Relaxed point defects in MgCd3Te4 (Amm2)

Each is one defect in a periodic cell, named by the atoms that it adds and removes. Nearby atoms may have rearranged, and its site needn't be the most stable one. Unless it was free, the lattice is the bulk crystal's, which may come from another functional.

Cu in place of one Cd atom (Cd17CuMg6Te24, charge +2, atomic moments summing to 0.7 μB), relaxed in r2SCAN+rVV10:
48
Lattice="9.1928 -4.5922 6.496 9.1928 -4.5922 -6.496 9.1928 9.1845 0" pbc="T T T"
Te 11.587 -4.574 -4.871
Te 16.155 4.611 -4.919
Te 16.109 0.018 -4.741
Te 11.009 -0.297 -4.293
Cd 6.911 -2.216 -3.398
Cu 11.776 -2.593 -3.341
Cd 16.157 -2.422 -3.273
Cd 20.734 2.312 -3.279
Cd 16.002 2.399 -3.212
Cd 11.348 2.353 -3.121
Te 9.559 -1.771 -2.242
Te 13.749 -2.254 -1.784
Te 18.385 2.186 -1.682
Te 18.428 -2.359 -1.576
Te 4.715 -2.289 -1.628
Te 13.72 2.248 -1.608
Te 22.997 2.224 -1.611
Te 9.04 2.476 -1.548
Cd 13.65 -4.556 -0.209
Mg 9.268 0.146 -0.105
Cd 13.745 4.571 -0.055
Mg 13.811 -0.051 -0.049
Mg 18.394 -0.062 -0.004
Mg 0.088 -0.011 0.038
Mg 4.645 -0.043 0.02
Cd 18.246 -4.634 0.058
Mg 23.015 -0.014 0.056
Cd 9.186 4.762 0.074
Cd 18.384 4.043 0.333
Te 15.88 -4.485 1.542
Te 6.998 -0.062 1.504
Te 11.512 -0.018 1.515
Te 20.692 -0.069 1.586
Te 16.084 0.04 1.554
Te 11.501 4.579 1.643
Te 16.027 4.628 1.627
Te 11.53 -4.582 1.658
Cd 11.393 -2.225 3.232
Cd 16.003 -2.225 3.223
Cd 11.492 2.228 3.204
Cd 6.921 -2.254 3.269
Cd 20.779 2.225 3.251
Cd 16.093 2.302 3.255
Te 13.698 -2.37 4.879
Te 9.182 -2.329 4.946
Te 13.769 2.32 4.9
Te 18.436 2.38 4.851
Cd 14.245 -0.051 6.239

Cu in place of one Cd atom (Cd35CuMg12Te48, charge -1), relaxed in r2SCAN+rVV10:
96
Lattice="0 9.1845 -12.9919 0 9.1845 12.9919 13.7892 9.1845 0" pbc="T T T"
Mg 0 9.184 -12.98
Te 6.894 13.776 -11.382
Cd 2.214 11.449 -9.682
Cd 6.874 11.469 -9.744
Cd 6.921 16.082 -9.743
Cd 11.58 16.096 -9.688
Te 4.588 11.498 -8.106
Te 9.207 16.055 -8.107
Te 0 7.038 -7.973
Te -0.001 11.333 -7.971
Mg 0.001 4.679 -6.525
Cu 0.001 9.183 -6.511
Cd 4.506 9.175 -6.467
Mg 4.591 13.763 -6.489
Mg 9.2 13.791 -6.488
Cd 9.29 18.377 -6.467
Mg 13.788 22.877 -6.525
Te 2.114 9.182 -5.017
Te 11.678 18.369 -5.013
Te 6.868 9.182 -4.886
Te 2.291 13.768 -4.919
Te 6.895 13.776 -4.911
Te 11.498 13.786 -4.917
Te 6.924 18.369 -4.887
Cd 2.292 6.966 -3.32
Cd 2.283 11.404 -3.329
Cd 11.495 11.504 -3.269
Cd 2.298 16.048 -3.27
Cd 11.51 16.146 -3.321
Cd 11.5 20.587 -3.318
Cd 6.891 6.883 -3.242
Cd 6.887 11.484 -3.248
Cd 6.905 16.068 -3.248
Cd 6.901 20.667 -3.245
Te 0.001 2.267 -1.616
Te 0.005 6.92 -1.622
Te 4.573 6.924 -1.62
Te 0.001 11.449 -1.626
Te 4.569 11.446 -1.631
Te 9.195 11.45 -1.614
Te 0.002 16.102 -1.617
Te 4.596 16.104 -1.616
Te 9.221 16.106 -1.627
Te 9.216 20.629 -1.619
Cd 0.003 4.608 -0.027
Cd 4.58 4.6 -0.014
Mg 0.001 9.185 -0.007
Mg 4.596 9.189 0.004
Mg 9.211 9.186 0.017
Cd 0.004 13.759 -0.031
Cd 4.576 13.768 -0.023
Cd 9.212 13.784 -0.019
Mg 4.578 18.367 0.015
Mg 9.193 18.365 0.006
Cd 9.21 22.954 -0.013
Te 2.29 4.567 1.633
Te 2.297 9.184 1.587
Te 6.898 9.185 1.577
Te 11.496 9.187 1.589
Te 2.289 13.796 1.63
Te 6.893 13.774 1.599
Te 11.502 13.755 1.63
Te 2.293 18.366 1.59
Te 6.889 18.367 1.578
Te 11.494 18.368 1.586
Te 11.505 22.982 1.628
Cd 2.297 6.886 3.241
Cd 2.295 11.479 3.242
Cd 6.917 11.472 3.244
Cd 6.875 16.077 3.243
Cd 11.497 16.072 3.241
Cd 11.496 20.664 3.241
Cd 11.579 11.456 3.309
Cd 2.212 16.094 3.309
Te 0.001 6.836 4.897
Te 4.606 6.853 4.882
Te 0.001 11.536 4.897
Te 4.606 11.512 4.88
Te 9.203 11.51 4.884
Te 4.589 16.042 4.883
Te 9.185 16.043 4.881
Te 9.186 20.701 4.882
Cd 0.002 9.186 6.464
Cd 4.615 9.183 6.479
Mg 4.589 13.781 6.507
Mg 9.199 13.773 6.506
Cd 9.178 18.372 6.481
Te 2.303 9.185 8.106
Te 2.292 13.788 8.077
Te 6.894 13.777 8.085
Te 11.496 13.764 8.076
Te 11.49 18.367 8.107
Cd 2.297 11.506 9.723
Cd 11.495 16.045 9.724
Te 4.593 11.451 11.382
Te 9.198 16.102 11.383

As in place of one Te atom (AsCd18Mg6Te23, charge +1), relaxed in r2SCAN+rVV10:
48
Lattice="9.1928 -4.5922 6.496 9.1928 -4.5922 -6.496 9.1928 9.1845 0" pbc="T T T"
Cd 13.795 0.193 -6.371
Te 11.461 -4.629 -4.924
Te 16.169 0.076 -4.907
Te 16.101 4.646 -4.882
Te 11.412 0.1 -4.844
Cd 11.471 -2.306 -3.379
Cd 20.705 2.223 -3.356
Cd 16.101 -2.26 -3.341
Cd 6.727 -2.291 -3.165
Cd 16.131 2.332 -3.245
Cd 11.465 2.43 -3.217
Te 13.764 -2.147 -1.762
Te 23.02 2.154 -1.759
Te 9.179 -2.161 -1.709
Te 9.136 2.241 -1.658
Te 18.337 -2.224 -1.603
Te 13.802 2.227 -1.641
Te 18.459 2.207 -1.61
Te 13.788 6.792 -1.354
Cd 13.369 -4.594 -0.57
Cd 18.871 -4.677 -0.48
Cd 17.961 4.629 -0.416
Cd 9.206 4.619 -0.152
Mg 4.592 0.008 0.04
Mg 9.227 0.031 0.037
Mg 13.759 0 0.026
Mg 23.001 0.011 0.034
Mg 9.176 9.153 0
Mg 18.391 -0.009 0.118
Cd 13.795 4.411 0.114
Te 16.053 -0.076 1.602
Te 6.918 0.03 1.563
Te 11.495 -0.047 1.628
Te 20.717 0.086 1.607
Te 11.421 4.494 1.585
Te 16.156 4.522 1.66
Te 15.158 -4.571 1.848
As 12.44 -4.619 1.868
Cd 11.741 -2.436 3.152
Cd 6.957 -2.26 3.154
Cd 20.917 2.413 3.232
Cd 16.151 2.177 3.275
Cd 11.482 2.253 3.273
Cd 15.907 -2.274 3.393
Te 9.297 -2.468 4.713
Te 18.504 2.365 4.787
Te 13.812 2.379 4.862
Te 13.727 -2.183 5.145

As in place of one Te atom (AsCd18Mg6Te23, charge +3), relaxed in r2SCAN+rVV10:
48
Lattice="9.1928 -4.5922 6.496 9.1928 -4.5922 -6.496 9.1928 9.1845 0" pbc="T T T"
Te 11.445 -4.555 -4.983
Te 16.157 -0.061 -4.901
Te 15.947 4.321 -4.863
Te 11.634 -0.019 -4.831
Cd 20.515 2.32 -3.397
Cd 6.933 -2.572 -3.298
Cd 16.055 -2.331 -3.266
Cd 11.576 2.34 -3.264
Cd 11.547 -2.368 -3.244
Cd 16.072 2.118 -3.157
Te 4.673 -2.243 -1.662
Te 9.201 -2.242 -1.682
Te 18.42 -2.131 -1.721
Te 22.781 2.134 -1.72
Te 13.807 -2.293 -1.568
Te 9.295 2.26 -1.583
Te 18.378 2.321 -1.562
Te 13.799 2.287 -1.525
As 17.543 -6.673 -0.839
Cd 13.678 -4.719 -0.183
Cd 18.83 -4.36 -0.218
Cd 9.252 4.663 -0.071
Cd 9.168 -4.498 -0.03
Mg 4.593 -0.068 0.026
Mg 22.919 -0.07 -0.009
Mg 9.101 -0.044 -0.011
Mg 13.717 -0.001 0.016
Mg 18.424 0.04 0.019
Cd 13.909 4.669 -0.014
Mg 18.23 -9.071 0.124
Te 16.268 -5.292 1.003
Te 16.076 0.08 1.526
Te 11.544 4.607 1.537
Te 11.491 -4.661 1.608
Te 6.859 -0.008 1.613
Te 20.667 0.018 1.621
Te 11.403 0.05 1.567
Te 16.151 4.791 1.736
Cd 12.028 -2.277 2.859
Cd 11.567 2.355 3.196
Cd 16.16 2.392 3.183
Cd 20.691 2.253 3.323
Cd 6.875 -2.113 3.437
Cd 16.177 -1.741 3.569
Te 13.841 2.305 4.817
Te 13.83 -2.342 4.94
Te 18.382 2.454 4.925
Cd 13.868 0.066 6.466

As in place of one Te atom (AsCd18Mg6Te23, charge +2, atomic moments summing to 0.6 μB), relaxed in r2SCAN+rVV10:
48
Lattice="9.1928 -4.5922 6.496 9.1928 -4.5922 -6.496 9.1928 9.1845 0" pbc="T T T"
Mg 9.186 -4.336 -6.015
Te 11.565 -0.037 -4.884
Te 16.019 0.02 -4.9
Te 11.599 -4.585 -4.77
Te 15.972 4.591 -4.764
Cd 16.058 -2.323 -3.292
Cd 11.531 2.288 -3.26
Cd 6.831 -2.295 -3.158
Cd 11.528 -2.292 -3.157
Cd 16.081 2.271 -3.184
Cd 20.751 2.283 -3.188
Te 18.394 -2.215 -1.673
Te 9.168 2.186 -1.666
Te 23.131 2.184 -1.662
Te 4.475 -2.179 -1.629
Te 9.177 -2.237 -1.632
Te 13.846 -2.176 -1.587
Te 13.763 2.173 -1.577
Te 18.416 2.219 -1.636
Cd 13.925 -4.607 -0.238
Cd 13.654 4.601 -0.226
Cd 18.382 4.578 -0.129
Mg 9.213 -0.04 0.047
Mg 18.363 0.012 0.028
Mg 4.653 -0.006 0.093
Mg 22.935 0.027 0.073
Mg 13.778 -0.014 0.162
Cd 18.388 -4.091 0.337
Cd 9.201 4.069 0.337
Te 11.591 -4.567 1.317
Te 15.99 4.62 1.334
Te 16.029 -4.612 1.64
Te 20.628 0.023 1.648
Te 11.552 4.585 1.648
Te 6.954 -0.085 1.673
Te 11.454 -0.095 1.705
Te 16.116 0.043 1.684
Cd 16.019 2.465 3.113
Cd 20.709 2.454 3.059
Cd 7.065 -2.483 3.191
Cd 11.371 -2.505 3.216
Cd 15.974 -2.281 3.27
Cd 11.583 2.235 3.267
As 9.205 -3.24 4.626
Te 18.386 3.271 4.603
Te 13.684 -2.388 4.899
Te 13.85 2.381 4.912
Cd 13.788 -0.011 6.35

As in place of one Te atom (AsCd36Mg12Te47, charge -1), relaxed in r2SCAN+rVV10:
96
Lattice="0 9.1845 -12.9919 0 9.1845 12.9919 13.7892 9.1845 0" pbc="T T T"
Te 6.886 13.765 -11.387
Cd 2.296 11.211 -9.928
Cd 11.528 16.106 -9.75
Te 0.057 6.864 -8.155
Te 0.051 11.516 -8.143
Te 4.541 11.513 -8.146
Te 9.203 16.04 -8.12
Cd 0.005 9.183 -6.565
Cd 4.587 9.183 -6.565
Mg 0.01 4.624 -6.519
Mg 0.01 13.757 -6.508
Mg 4.585 13.754 -6.51
Mg 9.189 13.778 -6.495
Cd 9.204 18.368 -6.524
Te 2.294 9.184 -4.892
Te 6.879 9.184 -4.895
Te 2.298 13.789 -4.913
Te 6.885 13.783 -4.924
Te 11.497 13.777 -4.932
Te 6.901 18.367 -4.89
Te 11.506 18.368 -4.892
Cd 2.298 6.879 -3.26
Cd 2.3 11.49 -3.262
Cd 6.882 11.489 -3.267
Cd 11.504 11.491 -3.256
Cd 11.497 16.062 -3.263
Cd 11.499 20.673 -3.262
Cd 2.298 16.064 -3.224
Cd 6.873 16.065 -3.247
Te 0 6.914 -1.61
Te 4.595 6.914 -1.609
Te 13.782 11.427 -1.604
Te 0.003 11.458 -1.61
Te 4.595 11.458 -1.607
Te 9.184 11.452 -1.626
Te 4.599 16.136 -1.594
Te 9.192 16.106 -1.623
Te 9.192 20.635 -1.624
Te 13.784 25.321 -1.595
Cd 0.037 4.57 -0.018
Cd 4.563 4.569 -0.019
Mg 0.002 9.186 0.003
Mg 4.59 9.185 0.005
Mg 9.205 9.188 0.005
Cd 0.036 13.801 -0.017
Cd 4.56 13.8 -0.014
Cd 9.194 13.778 -0.02
Mg 9.169 18.37 0.007
Cd 9.195 22.963 -0.021
Mg 0.144 18.377 0.118
Mg 4.44 18.376 0.119
As 2.291 18.391 1.465
Te 2.298 4.544 1.649
Te 2.295 9.191 1.588
Te 6.895 9.185 1.576
Te 11.508 9.189 1.558
Te 6.886 13.785 1.606
Te 11.502 13.768 1.607
Te 6.866 18.368 1.559
Te 11.483 18.369 1.571
Te 11.502 22.972 1.607
Te 2.297 13.832 1.651
Cd 2.298 16.367 3.035
Cd 2.299 6.87 3.217
Cd 6.899 6.888 3.234
Cd 2.299 11.505 3.22
Cd 6.898 11.478 3.236
Cd 11.526 11.453 3.246
Cd 6.854 16.101 3.244
Cd 11.486 16.076 3.235
Cd 6.856 20.633 3.243
Cd 11.488 20.663 3.234
Te 4.536 16.047 4.837
Te 0 6.857 4.878
Te 4.596 6.857 4.88
Te 0 11.516 4.878
Te 4.596 11.515 4.88
Te 9.201 11.514 4.875
Te 9.179 16.041 4.872
Te 9.181 20.699 4.871
Cd 0.002 9.187 6.47
Cd 4.592 9.186 6.474
Mg 4.581 13.807 6.475
Mg 9.19 13.779 6.498
Cd 9.182 18.37 6.466
Te 2.294 9.184 8.116
Te 2.295 13.773 8.073
Te 6.882 13.777 8.062
Te 11.495 13.779 8.066
Te 11.484 18.367 8.101
Cd 6.878 11.491 9.735
Cd 6.885 16.064 9.727
Cd 11.509 16.063 9.744
Cd 2.298 11.494 9.76
Te 4.601 11.424 11.389
Te 9.186 16.107 11.368

As in place of one Te atom (AsCd36Mg12Te47, atomic moments summing to 0.6 μB), relaxed in r2SCAN+rVV10:
96
Lattice="0 9.1845 -12.9919 0 9.1845 12.9919 13.7892 9.1845 0" pbc="T T T"
Te 6.886 13.767 -11.38
Cd 2.28 11.23 -9.921
Cd 11.53 16.104 -9.752
Te 0.055 6.865 -8.142
Te 0.043 11.514 -8.136
Te 4.537 11.509 -8.144
Te 9.209 16.043 -8.117
Cd 0.007 9.185 -6.555
Cd 4.585 9.191 -6.554
Mg 0.012 4.616 -6.509
Mg 0.007 13.765 -6.503
Mg 4.582 13.755 -6.51
Mg 9.189 13.776 -6.494
Cd 9.203 18.367 -6.521
Te 2.294 9.186 -4.882
Te 6.881 9.185 -4.887
Te 2.297 13.782 -4.917
Te 6.883 13.775 -4.925
Te 11.496 13.779 -4.928
Te 6.897 18.368 -4.883
Te 11.503 18.37 -4.884
Cd 2.299 6.878 -3.255
Cd 2.298 11.495 -3.256
Cd 6.885 11.492 -3.258
Cd 11.503 11.495 -3.255
Cd 6.878 16.058 -3.254
Cd 11.495 16.06 -3.257
Cd 11.497 20.677 -3.253
Cd 2.297 16.057 -3.241
Te 0 2.252 -1.601
Te -0.001 6.918 -1.607
Te 4.595 6.914 -1.602
Te 0.002 11.459 -1.603
Te 4.594 11.455 -1.603
Te 9.192 11.451 -1.619
Te 0.003 16.128 -1.595
Te 4.593 16.121 -1.599
Te 9.185 16.105 -1.618
Te 9.185 20.634 -1.616
Cd 0.03 4.583 -0.015
Cd 4.563 4.577 -0.01
Mg 4.595 9.185 0.013
Mg 9.223 9.187 0.014
Cd 0.036 13.796 -0.01
Cd 4.562 13.789 -0.01
Cd 9.192 13.778 -0.02
Mg 9.155 18.369 0.014
Mg 13.786 18.372 0.011
Cd 9.194 22.962 -0.018
Mg 0.159 18.378 0.084
Mg 4.427 18.364 0.082
As 2.294 18.373 1.515
Te 2.295 9.188 1.59
Te 6.908 9.184 1.578
Te 11.542 9.189 1.562
Te 6.885 13.783 1.613
Te 11.499 13.77 1.612
Te 6.835 18.367 1.558
Te 11.471 18.369 1.575
Te 11.502 22.971 1.613
Te 2.293 4.549 1.655
Te 2.299 13.826 1.661
Cd 2.312 16.335 3.073
Cd 2.299 6.879 3.228
Cd 6.901 6.893 3.237
Cd 2.299 11.494 3.229
Cd 6.898 11.472 3.239
Cd 11.519 11.454 3.243
Cd 6.859 16.101 3.24
Cd 11.485 16.081 3.237
Cd 6.853 20.632 3.237
Cd 11.484 20.659 3.237
Te 4.599 6.858 4.883
Te 4.598 11.513 4.884
Te 9.201 11.511 4.881
Te 4.548 16.046 4.859
Te 9.177 16.043 4.877
Te 13.786 16.045 4.882
Te 9.172 20.696 4.871
Te 13.786 20.7 4.881
Cd 0.002 9.189 6.47
Cd 4.592 9.185 6.473
Mg 4.584 13.794 6.49
Mg 9.189 13.778 6.504
Cd 9.182 18.372 6.467
Te 2.295 9.186 8.119
Te 2.296 13.779 8.078
Te 6.885 13.776 8.074
Te 11.495 13.778 8.073
Te 11.487 18.37 8.108
Cd 6.876 11.49 9.742
Cd 6.886 16.063 9.737
Cd 11.506 16.063 9.744
Cd 2.298 11.5 9.752
Te 4.589 11.429 11.398
Te 9.193 16.107 11.377

Na in place of one Mg atom (Cd18Mg5NaTe24, charge +1), loosely relaxed in r2SCAN+rVV10:
48
Lattice="9.1928 -4.5922 6.496 9.1928 -4.5922 -6.496 9.1928 9.1845 0" pbc="T T T"
Na 9.2 -4.37 -5.698
Te 11.576 -0.052 -4.884
Te 15.998 0.033 -4.894
Te 11.846 -4.582 -4.707
Te 15.742 4.559 -4.729
Cd 16.061 -2.298 -3.28
Cd 11.514 2.281 -3.281
Cd 6.767 -2.36 -3.162
Cd 16.012 2.297 -3.167
Cd 20.788 2.329 -3.155
Cd 11.589 -2.318 -3.145
Te 9.177 -2.252 -1.699
Te 18.393 -2.218 -1.655
Te 9.181 2.206 -1.657
Te 18.389 2.232 -1.683
Te 4.436 -2.147 -1.617
Te 23.133 2.149 -1.623
Te 13.707 2.16 -1.563
Te 13.883 -2.148 -1.54
Cd 13.993 -4.614 -0.255
Cd 13.595 4.608 -0.255
Cd 18.389 4.587 -0.156
Mg 9.267 -0.065 -0.019
Mg 18.306 0.043 -0.001
Mg 4.751 0.015 0.083
Mg 22.812 -0.003 0.094
Mg 13.8 0.016 0.187
Cd 18.394 -4.099 0.362
Cd 9.19 4.066 0.377
Te 11.623 -4.62 1.257
Te 15.958 4.577 1.259
Te 7.049 -0.028 1.633
Te 16.047 -4.625 1.669
Te 11.468 -0.051 1.676
Te 20.519 0.029 1.658
Te 16.113 0.066 1.705
Te 11.534 4.615 1.668
Cd 6.865 -2.468 3.024
Cd 11.584 -2.502 3.06
Cd 16.048 2.506 3.125
Cd 20.663 2.464 3.075
Cd 16.015 -2.277 3.269
Cd 11.574 2.268 3.276
Te 9.212 -3.129 4.548
Te 18.367 3.212 4.659
Te 13.736 -2.376 4.88
Te 13.842 2.384 4.894
Cd 13.786 -0.001 6.339

Na in place of one Mg atom (Cd36Mg11NaTe48, charge -1), relaxed in r2SCAN+rVV10:
96
Lattice="0 9.1845 -12.9919 0 9.1845 12.9919 13.7892 9.1845 0" pbc="T T T"
Na 13.778 18.374 -12.94
Te 6.894 13.776 -11.384
Cd 2.332 11.454 -9.732
Cd 11.458 16.092 -9.738
Te 0.004 6.848 -8.123
Te 4.635 11.535 -8.079
Te 9.154 16.018 -8.082
Te 13.784 20.704 -8.118
Cd 0 9.183 -6.538
Cd 4.616 9.188 -6.516
Mg -0.001 13.768 -6.497
Mg 4.619 13.786 -6.48
Mg 9.165 13.769 -6.482
Mg 13.786 13.785 -6.501
Cd 9.172 18.362 -6.516
Te 2.316 13.751 -4.952
Te 11.469 13.803 -4.956
Te 2.304 9.185 -4.895
Te 6.907 9.187 -4.872
Te 6.892 13.779 -4.884
Te 6.881 18.363 -4.873
Te 11.484 18.364 -4.896
Cd 2.298 6.88 -3.261
Cd 2.303 11.488 -3.261
Cd 11.511 11.525 -3.277
Cd 2.278 16.025 -3.269
Cd 11.486 16.061 -3.259
Cd 11.49 20.67 -3.264
Cd 6.91 11.488 -3.235
Cd 6.879 16.065 -3.231
Te -0.001 2.35 -1.686
Te 0.004 16.018 -1.675
Te 4.594 6.923 -1.612
Te 0 11.407 -1.622
Te 9.206 11.431 -1.617
Te 4.596 11.463 -1.608
Te 4.584 16.123 -1.614
Te 9.193 16.092 -1.607
Te 13.787 16.136 -1.621
Te 9.194 20.631 -1.613
Cd 0.004 13.761 -0.064
Cd 13.786 13.781 -0.062
Cd 4.578 4.589 -0.016
Mg 4.57 9.191 0.001
Mg 9.166 9.171 0.037
Cd 4.582 13.801 -0.019
Cd 9.208 13.753 -0.019
Mg 4.615 18.386 0.037
Mg 9.212 18.364 0.001
Mg 13.787 18.364 0.015
Cd 9.209 22.966 -0.017
Te 2.283 4.588 1.62
Te 2.288 9.185 1.588
Te 6.84 9.182 1.576
Te 2.289 13.781 1.618
Te 6.895 13.776 1.607
Te 11.501 13.764 1.619
Te 6.942 18.374 1.576
Te 11.495 18.363 1.586
Te 11.506 22.957 1.618
Te 11.352 9.182 1.664
Te 2.424 18.371 1.657
Cd 2.295 6.886 3.233
Cd 6.885 6.898 3.239
Cd 2.294 11.483 3.23
Cd 6.88 11.468 3.234
Cd 6.909 16.085 3.232
Cd 11.495 16.063 3.228
Cd 6.905 20.654 3.24
Cd 11.492 20.66 3.233
Cd 11.442 11.449 3.266
Cd 2.345 16.1 3.257
Te 4.59 6.858 4.885
Te -0.001 11.507 4.882
Te 4.587 11.51 4.882
Te 9.144 11.529 4.917
Te 4.643 16.025 4.911
Te 9.202 16.043 4.88
Te 13.788 16.042 4.882
Te 9.198 20.695 4.887
Cd 0 9.183 6.484
Cd 4.58 9.184 6.479
Mg 4.62 13.769 6.504
Mg 9.169 13.787 6.508
Cd 9.209 18.368 6.48
Te 11.47 13.749 8.037
Te 2.316 13.807 8.032
Te 2.299 9.182 8.116
Te 6.893 13.778 8.101
Te 11.49 18.366 8.116
Cd 2.274 11.527 9.711
Cd 6.885 11.485 9.749
Cd 11.521 16.025 9.72
Cd 6.907 16.066 9.753
Te 4.584 11.452 11.37
Te 9.205 16.103 11.373

Bi in place of one Te atom (BiCd18Mg6Te23, charge +1, atomic moments summing to 1.3 μB), relaxed in r2SCAN+rVV10:
48
Lattice="9.1928 -4.5922 6.496 9.1928 -4.5922 -6.496 9.1928 9.1845 0" pbc="T T T"
Te 11.489 -4.58 -4.938
Te 11.489 -0.02 -4.884
Te 16.094 0.004 -4.891
Te 16.121 4.582 -4.919
Cd 6.935 -2.337 -3.253
Cd 11.517 -2.322 -3.266
Cd 16.089 -2.311 -3.262
Cd 16.096 2.301 -3.262
Cd 20.694 2.328 -3.292
Cd 11.5 2.256 -3.235
Te 22.983 2.213 -1.65
Te 4.615 -2.257 -1.641
Te 13.78 -2.296 -1.581
Te 18.374 -2.255 -1.624
Te 9.233 -2.241 -1.594
Te 9.186 2.283 -1.626
Te 13.807 2.261 -1.619
Te 18.414 2.252 -1.623
Cd 13.912 -4.682 -0.078
Cd 18.248 4.585 -0.105
Cd 18.386 -4.557 -0.01
Mg 4.578 0.023 -0.023
Mg 9.182 0.043 0.021
Mg 13.785 0.003 0.013
Mg 18.375 -0.011 0.006
Mg 23.023 -0.027 0.004
Cd 9.201 4.609 -0.047
Cd 13.78 4.588 -0.045
Te 20.699 -0.105 1.526
Te 6.867 0.018 1.557
Te 16.084 0.001 1.567
Te 11.486 0.094 1.563
Te 11.492 4.62 1.591
Te 16.071 4.604 1.636
Bi 11.499 -4.559 1.667
Te 16.096 -4.587 1.664
Cd 6.913 -2.245 3.229
Cd 11.434 -2.158 3.226
Cd 20.731 2.1 3.21
Cd 16.087 2.263 3.23
Cd 16.071 -2.25 3.258
Cd 11.499 2.34 3.254
Te 18.412 2.354 4.826
Te 9.171 -2.282 4.899
Te 13.753 -2.306 4.856
Te 13.802 2.32 4.873
Mg 9.209 -4.574 6.476
Cd 13.79 0.003 6.472

Bi in place of one Te atom (BiCd18Mg6Te23, charge +3), loosely relaxed in r2SCAN+rVV10:
48
Lattice="9.1928 -4.5922 6.496 9.1928 -4.5922 -6.496 9.1928 9.1845 0" pbc="T T T"
Te 11.5 -4.558 -4.934
Te 11.672 -0.004 -4.885
Te 16.134 4.569 -4.916
Te 16.191 -0.095 -4.786
Cd 6.728 -2.329 -3.364
Cd 11.407 -2.31 -3.307
Cd 16.234 2.266 -3.297
Cd 20.788 2.364 -3.319
Cd 15.937 -2.344 -3.162
Cd 11.629 2.317 -3.248
Te 4.429 -2.139 -1.773
Te 9.055 -2.014 -1.794
Te 18.359 -2.21 -1.689
Te 13.62 -2.211 -1.563
Te 9.325 2.165 -1.624
Te 18.537 2.222 -1.631
Te 23.05 2.154 -1.644
Te 13.952 2.253 -1.64
Cd 17.944 4.72 -0.744
Cd 14.335 -4.603 -0.482
Cd 13.618 4.663 -0.341
Mg 4.592 -0.034 0.024
Cd 4.807 4.625 0.004
Mg 9.223 9.016 0.03
Mg 9.136 0.009 0.097
Mg 18.451 -0.016 0.052
Mg 22.992 -0.025 0.116
Mg 13.874 0.05 0.054
Cd 9.316 4.311 0.148
Cd 18.537 -4.135 0.262
Te 11.514 0.108 1.522
Te 16.134 -4.582 1.581
Te 6.852 -0.013 1.633
Te 16.147 -0.026 1.585
Te 16.336 4.36 1.635
Te 11.678 4.607 1.643
Te 20.695 0.058 1.656
Bi 10.107 -4.328 2.084
Cd 6.847 -2.371 3.091
Cd 16.249 -2.266 3.237
Cd 11.534 2.329 3.263
Cd 20.304 2.33 3.3
Cd 16.063 2.085 3.419
Cd 11.78 -1.576 3.631
Te 9.376 -2.74 4.518
Te 13.749 2.342 4.95
Te 14.014 -2.336 4.953
Te 18.237 2.06 5.156

Bi in place of one Te atom (BiCd18Mg6Te23, charge +2, atomic moments summing to 0.6 μB), relaxed in r2SCAN+rVV10:
48
Lattice="9.1928 -4.5922 6.496 9.1928 -4.5922 -6.496 9.1928 9.1845 0" pbc="T T T"
Cd 13.781 0.187 -6.375
Te 11.48 -4.631 -4.946
Te 16.139 0.089 -4.889
Te 16.139 4.598 -4.893
Te 11.423 0.033 -4.83
Cd 11.461 -2.361 -3.358
Cd 20.681 2.265 -3.35
Cd 16.082 -2.241 -3.346
Cd 6.799 -2.356 -3.217
Cd 11.477 2.312 -3.18
Cd 16.146 2.32 -3.204
Te 23.011 2.093 -1.762
Te 9.186 -2.141 -1.694
Te 13.748 -2.124 -1.732
Te 18.312 -2.211 -1.616
Te 13.812 2.25 -1.622
Te 18.477 2.23 -1.583
Te 9.142 2.252 -1.639
Te 13.827 6.822 -1.419
Cd 14.049 -4.614 -0.694
Cd 18.818 -4.619 -0.407
Cd 17.928 4.652 -0.429
Cd 9.173 4.605 -0.107
Mg 4.589 0.026 0.017
Mg 13.758 0.039 0.048
Mg 9.171 0.05 0.05
Mg 9.205 9.168 -0.013
Mg 18.374 -0.007 0.092
Mg 23.044 -0.036 0.051
Cd 13.771 4.456 0.104
Te 20.716 -0.104 1.547
Te 6.875 0.035 1.58
Te 16.055 -0.037 1.583
Te 11.466 0.072 1.594
Te 11.414 4.549 1.585
Te 16.136 4.531 1.645
Bi 12.322 -4.678 1.947
Te 15.314 -4.549 1.855
Cd 6.956 -2.274 3.136
Cd 11.659 -2.176 3.233
Cd 20.822 1.992 3.348
Cd 16.112 2.202 3.261
Cd 11.467 2.327 3.285
Cd 15.961 -2.174 3.384
Te 9.246 -2.407 4.765
Te 18.445 2.35 4.809
Te 13.798 2.365 4.858
Te 13.761 -2.175 5.108
